Relaxed structures from a DFT study of S on Cu's site at the 1/2⟨110⟩ edge dislocation in Cu (Fm-3m)

They can include metastable forms and reference structures, such as a clean host or a free molecule. Learned potentials proposed many of the starting structures, and made any amorphous part.

The defect in the dipole's cell (Cu743S), relaxed in PBEsol with the first 500 atoms held:
744
Lattice="39.2928 0 0 0.0652 24.6673 2.1821 0 0 8.7284" pbc="T T T"
Cu 5.089 1.185 0.643
Cu 7.713 1.241 0.63
Cu 12.999 1.242 0.629
Cu 15.63 1.194 0.639
Cu 10.354 1.254 0.627
Cu 18.799 7.198 0.646
Cu 26.096 0.787 0.714
Cu 28.706 0.751 0.716
Cu 31.32 0.75 0.717
Cu 33.928 0.782 0.716
Cu 23.487 0.863 0.704
Cu 36.534 0.855 0.705
Cu 20.872 0.974 0.684
Cu 39.145 0.963 0.687
Cu 2.47 1.083 0.664
Cu 18.251 1.096 0.66
Cu 4.413 7.314 0.707
Cu 16.393 7.328 0.745
Cu 6.801 7.376 0.841
Cu 14.007 7.36 0.882
Cu 9.194 7.347 0.952
Cu 11.606 7.337 0.968
Cu 11.69 3.262 1.247
Cu 1.09 3.043 1.344
Cu 19.637 3.057 1.338
Cu 3.714 3.163 1.313
Cu 6.355 3.248 1.277
Cu 14.358 3.248 1.267
Cu 17.007 3.177 1.303
Cu 9.016 3.266 1.251
Cu 35.009 8.998 1.342
Cu 27.433 2.8 1.384
Cu 30.016 2.782 1.385
Cu 32.599 2.797 1.386
Cu 35.184 2.846 1.381
Cu 22.25 2.94 1.364
Cu 24.846 2.852 1.379
Cu 37.776 2.931 1.367
Cu 37.483 9.075 1.36
Cu 0.648 9.191 1.385
Cu 3.089 9.328 1.43
Cu 37.361 15.303 1.44
Cu 5.526 9.432 1.498
Cu 15.269 9.433 1.52
Cu 0.508 15.44 1.487
Cu 2.964 15.559 1.514
Cu 5.437 15.64 1.531
Cu 7.921 15.679 1.546
Cu 12.893 15.679 1.548
Cu 10.399 9.442 1.607
Cu 12.832 9.444 1.587
Cu 7.966 9.455 1.571
Cu 10.407 15.689 1.554
Cu 10.356 5.27 1.825
Cu 13.034 5.269 1.841
Cu 4.961 5.233 1.935
Cu 15.742 5.24 1.909
Cu 7.671 5.276 1.856
Cu 21.044 5.02 2.031
Cu 38.989 5.01 2.039
Cu 2.3 5.124 2.001
Cu 18.425 5.138 1.986
Cu 28.745 4.833 2.072
Cu 31.298 4.831 2.073
Cu 23.625 4.925 2.056
Cu 26.189 4.862 2.068
Cu 33.853 4.858 2.071
Cu 36.414 4.918 2.061
Cu 36.209 11.102 2.103
Cu 38.665 11.208 2.132
Cu 1.818 11.341 2.164
Cu 4.266 11.46 2.203
Cu 6.72 11.522 2.248
Cu 36.041 17.319 2.158
Cu 38.456 17.451 2.243
Cu 32.718 23.4 2.246
Cu 35.344 23.451 2.234
Cu 37.963 23.549 2.213
Cu 1.288 23.669 2.191
Cu 19.561 23.681 2.189
Cu 3.9 23.779 2.171
Cu 16.947 23.789 2.17
Cu 6.506 23.856 2.16
Cu 9.114 23.892 2.158
Cu 11.727 23.894 2.159
Cu 14.338 23.862 2.16
Cu 9.175 11.532 2.286
Cu 11.625 11.528 2.291
Cu 14.078 11.518 2.26
Cu 1.626 17.575 2.27
Cu 4.123 17.67 2.273
Cu 6.636 17.729 2.274
Cu 14.188 17.732 2.275
Cu 9.154 17.755 2.276
Cu 11.671 17.755 2.277
Cu 3.779 1.138 2.835
Cu 6.399 1.22 2.817
Cu 14.316 1.224 2.814
Cu 16.941 1.15 2.831
Cu 9.031 1.251 2.81
Cu 11.678 1.251 2.809
Cu 32.547 6.896 2.782
Cu 35.064 6.934 2.784
Cu 37.572 7.008 2.784
Cu 0.765 7.115 2.794
Cu 3.209 7.248 2.841
Cu 30.013 0.746 2.898
Cu 24.791 0.82 2.893
Cu 27.4 0.765 2.898
Cu 32.625 0.761 2.899
Cu 35.231 0.814 2.894
Cu 22.18 0.915 2.877
Cu 37.838 0.906 2.879
Cu 1.16 1.023 2.858
Cu 19.562 1.036 2.854
Cu 17.591 7.269 2.869
Cu 37.408 13.226 2.871
Cu 0.561 13.357 2.907
Cu 3.01 13.484 2.937
Cu 5.608 7.36 2.953
Cu 15.2 7.36 2.996
Cu 5.47 13.57 2.965
Cu 7.936 13.607 2.993
Cu 10.403 13.612 3.007
Cu 12.869 13.604 2.997
Cu 0.148 19.567 3.039
Cu 2.738 19.674 3.008
Cu 5.306 19.753 2.991
Cu 7.864 19.8 2.985
Cu 10.417 19.815 2.985
Cu 12.971 19.803 2.987
Cu 15.529 19.76 2.993
Cu 12.81 7.347 3.118
Cu 7.995 7.365 3.088
Cu 36.807 19.45 3.092
Cu 10.399 7.336 3.155
Cu 7.683 3.263 3.444
Cu 10.353 3.264 3.428
Cu 13.026 3.259 3.437
Cu 20.946 2.996 3.534
Cu 39.077 2.984 3.539
Cu 2.4 3.104 3.512
Cu 18.324 3.12 3.504
Cu 5.032 3.214 3.477
Cu 15.685 3.222 3.467
Cu 33.767 8.975 3.517
Cu 36.248 9.031 3.533
Cu 26.14 2.821 3.565
Cu 28.725 2.787 3.567
Cu 31.308 2.786 3.568
Cu 33.891 2.817 3.567
Cu 23.549 2.892 3.555
Cu 36.479 2.884 3.558
Cu 38.715 9.129 3.553
Cu 1.87 9.259 3.587
Cu 4.307 9.389 3.643
Cu 36.143 15.245 3.589
Cu 38.58 15.371 3.648
Cu 14.05 9.445 3.74
Cu 16.489 9.4 3.664
Cu 6.747 9.452 3.719
Cu 1.733 15.503 3.684
Cu 4.199 15.605 3.705
Cu 6.678 15.664 3.721
Cu 9.164 15.687 3.733
Cu 11.65 15.686 3.735
Cu 14.135 15.665 3.723
Cu 38.032 21.527 3.731
Cu 1.356 21.648 3.703
Cu 3.956 21.751 3.683
Cu 6.545 21.821 3.673
Cu 14.296 21.827 3.674
Cu 16.885 21.76 3.683
Cu 9.128 21.856 3.671
Cu 11.711 21.858 3.672
Cu 9.183 9.448 3.778
Cu 11.615 9.441 3.786
Cu 35.399 21.422 3.766
Cu 9.018 5.274 4.016
Cu 11.693 5.269 4.009
Cu 17.093 5.196 4.133
Cu 6.315 5.265 4.074
Cu 14.385 5.262 4.051
Cu 24.909 4.889 4.246
Cu 35.132 4.884 4.25
Cu 22.338 4.968 4.228
Cu 37.699 4.961 4.234
Cu 0.993 5.065 4.204
Cu 19.741 5.077 4.194
Cu 3.622 5.183 4.154
Cu 27.468 4.844 4.253
Cu 30.021 4.828 4.255
Cu 32.575 4.841 4.255
Cu 34.978 11.068 4.271
Cu 37.438 11.149 4.3
Cu 0.595 11.273 4.329
Cu 5.203 23.822 4.347
Cu 15.642 23.831 4.346
Cu 7.809 23.879 4.34
Cu 10.42 23.897 4.341
Cu 13.033 23.882 4.341
Cu 3.041 11.406 4.365
Cu 5.492 11.499 4.407
Cu 15.305 11.501 4.418
Cu 37.243 17.382 4.391
Cu 0.389 17.517 4.444
Cu 31.399 23.391 4.43
Cu 34.033 23.419 4.424
Cu 36.653 23.495 4.406
Cu 39.272 23.609 4.384
Cu 2.595 23.727 4.363
Cu 18.253 23.739 4.361
Cu 7.948 11.531 4.452
Cu 10.4 11.53 4.475
Cu 12.851 11.526 4.461
Cu 2.872 17.626 4.455
Cu 5.379 17.704 4.455
Cu 7.895 17.745 4.457
Cu 12.93 17.747 4.459
Cu 10.413 17.758 4.459
Cu 20.872 0.974 5.048
Cu 2.47 1.083 5.029
Cu 18.251 1.096 5.024
Cu 5.089 1.185 5.007
Cu 7.713 1.241 4.994
Cu 12.999 1.242 4.993
Cu 15.63 1.194 5.003
Cu 10.354 1.254 4.991
Cu 31.288 6.888 4.963
Cu 33.806 6.911 4.966
Cu 36.32 6.966 4.966
Cu 38.819 7.058 4.969
Cu 1.993 7.179 4.992
Cu 18.799 7.198 5.011
Cu 36.183 13.174 5.033
Cu 26.096 0.787 5.079
Cu 28.706 0.751 5.08
Cu 31.32 0.75 5.081
Cu 33.928 0.782 5.08
Cu 23.487 0.863 5.068
Cu 36.534 0.855 5.07
Cu 39.145 0.963 5.051
Cu 4.413 7.314 5.071
Cu 16.393 7.328 5.109
Cu 38.631 13.289 5.072
Cu 1.784 13.423 5.105
Cu 4.239 13.533 5.133
Cu 6.801 7.376 5.206
Cu 14.007 7.36 5.246
Cu 6.703 13.594 5.162
Cu 9.17 13.612 5.185
Cu 11.636 13.61 5.187
Cu 14.101 13.593 5.167
Cu 38.132 19.508 5.243
Cu 1.447 19.623 5.204
Cu 4.023 19.717 5.18
Cu 6.586 19.781 5.169
Cu 9.141 19.811 5.166
Cu 11.694 19.812 5.167
Cu 14.249 19.785 5.171
Cu 9.194 7.347 5.316
Cu 11.606 7.337 5.332
Cu 35.464 19.403 5.313
Cu 6.355 3.248 5.641
Cu 14.358 3.248 5.632
Cu 9.016 3.266 5.615
Cu 11.69 3.262 5.612
Cu 27.433 2.8 5.749
Cu 35.184 2.846 5.746
Cu 22.25 2.94 5.728
Cu 24.846 2.852 5.743
Cu 37.776 2.931 5.731
Cu 1.09 3.043 5.708
Cu 19.637 3.057 5.702
Cu 3.714 3.163 5.677
Cu 17.007 3.177 5.668
Cu 35.009 8.998 5.707
Cu 37.483 9.075 5.724
Cu 30.016 2.782 5.75
Cu 32.599 2.797 5.75
Cu 0.648 9.191 5.75
Cu 3.089 9.328 5.794
Cu 37.361 15.303 5.804
Cu 5.526 9.432 5.862
Cu 15.269 9.433 5.884
Cu 7.966 9.455 5.936
Cu 0.508 15.44 5.851
Cu 2.964 15.559 5.878
Cu 5.437 15.64 5.896
Cu 7.921 15.679 5.91
Cu 10.407 15.689 5.918
Cu 12.893 15.679 5.912
Cu 36.717 21.469 5.93
Cu 39.343 21.589 5.898
Cu 2.658 21.703 5.874
Cu 5.251 21.791 5.859
Cu 7.837 21.843 5.854
Cu 13.003 21.847 5.855
Cu 15.589 21.798 5.86
Cu 10.42 21.861 5.854
Cu 10.399 9.442 5.971
Cu 12.832 9.444 5.951
Cu 34.075 21.391 5.966
Cu 7.671 5.276 6.22
Cu 10.356 5.27 6.189
Cu 13.034 5.268 6.205
Cu 18.425 5.138 6.35
Cu 4.961 5.233 6.299
Cu 15.742 5.24 6.273
Cu 28.745 4.833 6.436
Cu 31.298 4.831 6.437
Cu 23.625 4.925 6.421
Cu 26.189 4.862 6.432
Cu 33.853 4.858 6.435
Cu 36.414 4.918 6.425
Cu 21.044 5.02 6.395
Cu 38.989 5.01 6.403
Cu 2.3 5.124 6.365
Cu 36.209 11.102 6.468
Cu 38.665 11.208 6.496
Cu 1.818 11.341 6.528
Cu 36.041 17.319 6.522
Cu 3.9 23.779 6.536
Cu 16.947 23.789 6.534
Cu 6.506 23.856 6.524
Cu 9.114 23.892 6.523
Cu 11.727 23.894 6.523
Cu 14.338 23.862 6.525
Cu 4.266 11.46 6.567
Cu 6.72 11.522 6.612
Cu 9.175 11.532 6.65
Cu 14.078 11.518 6.624
Cu 38.456 17.451 6.607
Cu 1.626 17.575 6.634
Cu 4.123 17.67 6.637
Cu 6.636 17.729 6.638
Cu 14.188 17.732 6.639
Cu 9.154 17.755 6.641
Cu 11.671 17.755 6.642
Cu 32.718 23.4 6.61
Cu 35.344 23.451 6.598
Cu 37.963 23.549 6.577
Cu 1.288 23.669 6.555
Cu 19.561 23.681 6.553
Cu 11.625 11.528 6.655
Cu 32.547 6.896 7.146
Cu 35.064 6.934 7.148
Cu 37.572 7.008 7.148
Cu 22.18 0.915 7.241
Cu 37.838 0.906 7.243
Cu 1.16 1.023 7.222
Cu 19.562 1.036 7.218
Cu 3.779 1.138 7.199
Cu 6.399 1.22 7.181
Cu 14.316 1.224 7.178
Cu 16.941 1.15 7.195
Cu 9.031 1.251 7.173
Cu 11.678 1.251 7.173
Cu 0.765 7.115 7.157
Cu 3.209 7.248 7.204
Cu 17.591 7.269 7.233
Cu 37.408 13.226 7.235
Cu 30.013 0.746 7.262
Cu 24.791 0.82 7.256
Cu 27.4 0.765 7.262
Cu 32.625 0.761 7.263
Cu 35.231 0.814 7.258
Cu 5.608 7.36 7.316
Cu 0.561 13.357 7.271
Cu 3.01 13.484 7.302
Cu 5.47 13.57 7.33
Cu 7.864 19.8 7.349
Cu 10.417 19.815 7.349
Cu 15.2 7.36 7.36
Cu 7.936 13.607 7.357
Cu 10.403 13.612 7.371
Cu 12.869 13.604 7.362
Cu 0.148 19.567 7.403
Cu 2.738 19.674 7.372
Cu 5.306 19.753 7.355
Cu 12.971 19.803 7.351
Cu 15.529 19.76 7.357
Cu 10.399 7.336 7.519
Cu 12.809 7.347 7.482
Cu 7.995 7.365 7.452
Cu 36.807 19.45 7.456
Cu 5.032 3.214 7.841
Cu 15.685 3.222 7.83
Cu 7.683 3.263 7.808
Cu 10.353 3.264 7.792
Cu 13.026 3.259 7.801
Cu 26.14 2.821 7.929
Cu 28.725 2.787 7.931
Cu 31.308 2.786 7.932
Cu 33.891 2.817 7.931
Cu 23.549 2.892 7.919
Cu 36.479 2.884 7.921
Cu 20.946 2.996 7.898
Cu 39.077 2.984 7.902
Cu 2.4 3.104 7.875
Cu 18.324 3.12 7.868
Cu 33.767 8.975 7.881
Cu 36.248 9.031 7.896
Cu 38.715 9.129 7.917
Cu 1.87 9.259 7.951
Cu 4.307 9.389 8.007
Cu 16.489 9.4 8.028
Cu 36.143 15.245 7.954
Cu 38.58 15.371 8.013
Cu 1.733 15.503 8.049
Cu 3.956 21.751 8.048
Cu 6.545 21.821 8.037
Cu 14.296 21.827 8.038
Cu 16.885 21.76 8.048
Cu 9.128 21.856 8.036
Cu 11.711 21.858 8.036
Cu 9.183 9.448 8.142
Cu 14.05 9.445 8.104
Cu 6.747 9.452 8.083
Cu 4.199 15.605 8.07
Cu 6.678 15.664 8.086
Cu 9.164 15.687 8.098
Cu 11.65 15.686 8.099
Cu 14.135 15.665 8.088
Cu 35.399 21.422 8.13
Cu 38.032 21.527 8.095
Cu 1.356 21.648 8.067
Cu 11.615 9.441 8.15
Cu 6.315 5.265 8.438
Cu 9.018 5.274 8.38
Cu 11.693 5.269 8.373
Cu 14.385 5.262 8.414
Cu 3.622 5.183 8.518
Cu 17.093 5.196 8.497
Cu 27.468 4.844 8.616
Cu 30.021 4.828 8.618
Cu 32.575 4.841 8.619
Cu 24.909 4.889 8.609
Cu 35.132 4.884 8.613
Cu 22.338 4.968 8.592
Cu 37.699 4.961 8.597
Cu 0.993 5.065 8.568
Cu 19.741 5.077 8.558
Cu 34.978 11.068 8.635
Cu 37.438 11.149 8.663
Cu 0.595 11.273 8.693
Cu 3.041 11.406 8.729
Cu 39.272 23.609 8.749
Cu 2.595 23.727 8.727
Cu 18.253 23.739 8.725
Cu 5.203 23.822 8.711
Cu 15.642 23.831 8.711
Cu 7.809 23.879 8.705
Cu 10.42 23.897 8.706
Cu 13.033 23.882 8.706
Cu 5.492 11.499 8.771
Cu 7.948 11.531 8.816
Cu 10.4 11.53 8.839
Cu 12.851 11.526 8.825
Cu 15.305 11.501 8.782
Cu 37.243 17.382 8.756
Cu 0.389 17.517 8.809
Cu 2.872 17.626 8.82
Cu 5.379 17.704 8.82
Cu 7.895 17.745 8.822
Cu 12.93 17.747 8.823
Cu 10.413 17.758 8.824
Cu 31.399 23.391 8.795
Cu 34.033 23.419 8.789
Cu 36.653 23.495 8.771
Cu 31.288 6.888 9.327
Cu 33.806 6.911 9.329
Cu 36.32 6.966 9.33
Cu 38.819 7.058 9.332
Cu 1.993 7.179 9.356
Cu 36.183 13.174 9.398
Cu 38.631 13.289 9.437
Cu 1.784 13.423 9.47
Cu 4.239 13.533 9.498
Cu 6.703 13.594 9.527
Cu 9.17 13.612 9.549
Cu 14.101 13.593 9.532
Cu 4.023 19.717 9.545
Cu 6.586 19.781 9.534
Cu 9.141 19.811 9.531
Cu 11.694 19.812 9.532
Cu 14.249 19.785 9.536
Cu 11.636 13.61 9.552
Cu 38.132 19.508 9.608
Cu 1.447 19.623 9.568
Cu 35.464 19.403 9.677
Cu 2.658 21.703 10.239
Cu 5.251 21.791 10.224
Cu 7.837 21.843 10.218
Cu 13.003 21.847 10.22
Cu 15.589 21.798 10.224
Cu 10.42 21.861 10.219
Cu 34.075 21.391 10.331
Cu 36.717 21.469 10.295
Cu 39.343 21.589 10.263
Cu 25.071 8.997 1.347
Cu 27.553 8.963 1.329
Cu 30.039 8.954 1.32
Cu 32.525 8.963 1.328
Cu 22.6 9.08 1.367
Cu 20.145 9.204 1.396
Cu 17.708 9.345 1.448
S 25.183 15.186 1.368
Cu 34.92 15.206 1.369
Cu 22.737 15.309 1.436
Cu 20.303 15.446 1.481
Cu 15.376 15.644 1.532
Cu 17.848 15.567 1.51
Cu 28.84 17.308 1.904
Cu 31.255 17.3 1.914
Cu 26.441 17.325 1.988
Cu 33.652 17.268 2.021
Cu 26.347 11.046 2.076
Cu 28.815 11.029 2.051
Cu 31.278 11.032 2.052
Cu 33.745 11.047 2.075
Cu 23.881 11.102 2.108
Cu 21.424 11.211 2.137
Cu 24.041 17.348 2.136
Cu 18.98 11.355 2.169
Cu 16.532 11.468 2.212
Cu 21.64 17.455 2.23
Cu 27.435 23.407 2.246
Cu 30.078 23.391 2.249
Cu 24.804 23.461 2.235
Cu 22.183 23.558 2.214
Cu 19.188 17.585 2.266
Cu 16.697 17.677 2.274
Cu 24.998 6.936 2.785
Cu 27.512 6.897 2.781
Cu 30.029 6.886 2.779
Cu 22.495 7.014 2.788
Cu 20.02 7.129 2.804
Cu 25.138 13.117 2.842
Cu 27.61 13.103 2.786
Cu 30.052 13.113 2.762
Cu 32.502 13.113 2.782
Cu 34.956 13.139 2.828
Cu 22.672 13.217 2.88
Cu 20.235 13.365 2.907
Cu 17.789 13.493 2.938
Cu 15.332 13.572 2.969
Cu 20.696 19.576 3.048
Cu 18.099 19.685 3.011
Cu 23.346 19.464 3.11
Cu 26.046 19.396 3.189
Cu 28.745 19.378 3.226
Cu 31.415 19.37 3.222
Cu 34.111 19.374 3.171
Cu 28.829 15.202 3.447
Cu 23.833 9.034 3.538
Cu 26.311 8.977 3.519
Cu 28.795 8.956 3.506
Cu 31.282 8.956 3.505
Cu 26.391 15.203 3.511
Cu 31.264 15.198 3.455
Cu 33.702 15.19 3.512
Cu 21.37 9.137 3.562
Cu 18.925 9.277 3.601
Cu 23.937 15.252 3.612
Cu 21.515 15.374 3.644
Cu 19.072 15.513 3.679
Cu 16.611 15.612 3.703
Cu 22.111 21.534 3.736
Cu 19.488 21.659 3.704
Cu 24.75 21.436 3.772
Cu 27.41 21.389 3.8
Cu 30.08 21.383 3.81
Cu 32.748 21.379 3.798
Cu 27.635 17.298 4.117
Cu 30.05 17.31 4.078
Cu 32.457 17.281 4.14
Cu 27.58 11.034 4.246
Cu 30.045 11.031 4.231
Cu 32.512 11.036 4.244
Cu 22.651 11.149 4.308
Cu 25.113 11.067 4.278
Cu 20.203 11.285 4.334
Cu 25.243 17.311 4.253
Cu 34.846 17.277 4.274
Cu 17.757 11.418 4.372
Cu 22.848 17.387 4.371
Cu 20.417 17.525 4.437
Cu 26.119 23.427 4.424
Cu 28.754 23.396 4.429
Cu 23.493 23.505 4.407
Cu 20.872 23.619 4.383
Cu 17.945 17.636 4.453
Cu 15.443 17.709 4.456
Cu 31.275 13.114 4.948
Cu 26.254 6.914 4.965
Cu 28.771 6.888 4.962
Cu 23.744 6.971 4.968
Cu 21.252 7.066 4.975
Cu 26.373 13.125 4.978
Cu 28.827 13.115 4.951
Cu 33.728 13.12 4.987
Cu 23.909 13.175 5.03
Cu 21.459 13.294 5.076
Cu 19.016 13.435 5.104
Cu 16.563 13.54 5.136
Cu 19.392 19.635 5.209
Cu 16.812 19.727 5.183
Cu 24.693 19.424 5.337
Cu 22.013 19.517 5.256
Cu 27.405 19.381 5.393
Cu 30.08 19.377 5.409
Cu 32.758 19.366 5.386
Cu 27.619 15.204 5.641
Cu 30.051 15.205 5.627
Cu 25.071 9.001 5.711
Cu 27.553 8.961 5.693
Cu 30.038 8.954 5.686
Cu 32.525 8.962 5.692
Cu 22.599 9.077 5.732
Cu 25.175 15.217 5.721
Cu 32.484 15.19 5.66
Cu 34.923 15.206 5.734
Cu 20.145 9.205 5.761
Cu 17.707 9.345 5.812
Cu 22.731 15.306 5.804
Cu 20.294 15.447 5.846
Cu 15.373 15.644 5.896
Cu 17.843 15.568 5.875
Cu 23.427 21.482 5.936
Cu 20.797 21.598 5.901
Cu 18.185 21.714 5.875
Cu 26.08 21.405 5.969
Cu 28.746 21.39 5.989
Cu 31.416 21.379 5.989
Cu 28.844 17.314 6.264
Cu 31.257 17.299 6.28
Cu 26.348 11.047 6.438
Cu 28.812 11.034 6.416
Cu 31.279 11.031 6.417
Cu 33.745 11.047 6.439
Cu 26.44 17.293 6.356
Cu 33.653 17.268 6.385
Cu 23.88 11.102 6.47
Cu 21.426 11.216 6.501
Cu 18.98 11.355 6.535
Cu 24.045 17.327 6.493
Cu 16.532 11.468 6.576
Cu 21.638 17.456 6.591
Cu 19.186 17.585 6.632
Cu 16.697 17.678 6.637
Cu 27.435 23.408 6.61
Cu 30.079 23.393 6.613
Cu 24.805 23.458 6.598
Cu 22.182 23.559 6.578
Cu 24.998 6.938 7.149
Cu 27.512 6.897 7.146
Cu 30.03 6.885 7.144
Cu 27.598 13.12 7.141
Cu 30.052 13.115 7.125
Cu 32.501 13.113 7.147
Cu 22.495 7.014 7.153
Cu 20.02 7.129 7.169
Cu 25.143 13.133 7.173
Cu 34.956 13.139 7.192
Cu 22.689 13.231 7.235
Cu 20.239 13.366 7.271
Cu 17.791 13.494 7.301
Cu 15.333 13.572 7.334
Cu 20.696 19.577 7.411
Cu 18.099 19.685 7.376
Cu 26.064 19.4 7.547
Cu 34.111 19.375 7.535
Cu 23.346 19.463 7.47
Cu 28.753 19.387 7.586
Cu 31.416 19.371 7.586
Cu 26.41 15.211 7.83
Cu 28.833 15.209 7.81
Cu 31.266 15.198 7.82
Cu 23.833 9.035 7.903
Cu 26.311 8.978 7.883
Cu 28.795 8.958 7.868
Cu 31.282 8.956 7.87
Cu 21.371 9.14 7.926
Cu 33.702 15.19 7.877
Cu 23.959 15.257 7.935
Cu 18.926 9.276 7.966
Cu 21.521 15.378 8.008
Cu 19.074 15.512 8.044
Cu 16.611 15.612 8.068
Cu 24.752 21.433 8.135
Cu 22.111 21.536 8.099
Cu 19.488 21.659 8.069
Cu 27.412 21.395 8.165
Cu 30.083 21.386 8.176
Cu 32.749 21.379 8.162
Cu 30.053 17.312 8.442
Cu 27.646 17.318 8.475
Cu 32.459 17.281 8.505
Cu 27.582 11.035 8.606
Cu 30.046 11.033 8.594
Cu 32.512 11.035 8.608
Cu 25.113 11.068 8.636
Cu 25.245 17.331 8.583
Cu 34.846 17.278 8.638
Cu 22.651 11.153 8.668
Cu 20.202 11.286 8.699
Cu 17.757 11.418 8.736
Cu 22.84 17.403 8.729
Cu 20.871 23.619 8.748
Cu 20.416 17.525 8.8
Cu 17.943 17.636 8.818
Cu 15.443 17.71 8.82
Cu 26.118 23.429 8.788
Cu 28.755 23.397 8.794
Cu 23.493 23.504 8.771
Cu 26.255 6.913 9.329
Cu 28.771 6.889 9.325
Cu 23.744 6.97 9.332
Cu 21.253 7.068 9.338
Cu 26.381 13.099 9.336
Cu 28.824 13.118 9.311
Cu 31.274 13.113 9.314
Cu 33.727 13.12 9.35
Cu 23.908 13.156 9.391
Cu 21.465 13.296 9.436
Cu 19.017 13.434 9.468
Cu 16.563 13.54 9.499
Cu 16.813 19.727 9.547
Cu 22.01 19.521 9.621
Cu 19.394 19.634 9.574
Cu 24.697 19.418 9.695
Cu 32.758 19.367 9.75
Cu 27.403 19.387 9.755
Cu 30.079 19.375 9.777
Cu 27.61 15.206 10.009
Cu 30.041 15.204 9.991
Cu 32.478 15.19 10.025
Cu 18.186 21.713 10.239
Cu 26.077 21.408 10.334
Cu 23.43 21.479 10.298
Cu 20.796 21.598 10.266
Cu 28.744 21.385 10.355
Cu 31.417 21.379 10.354
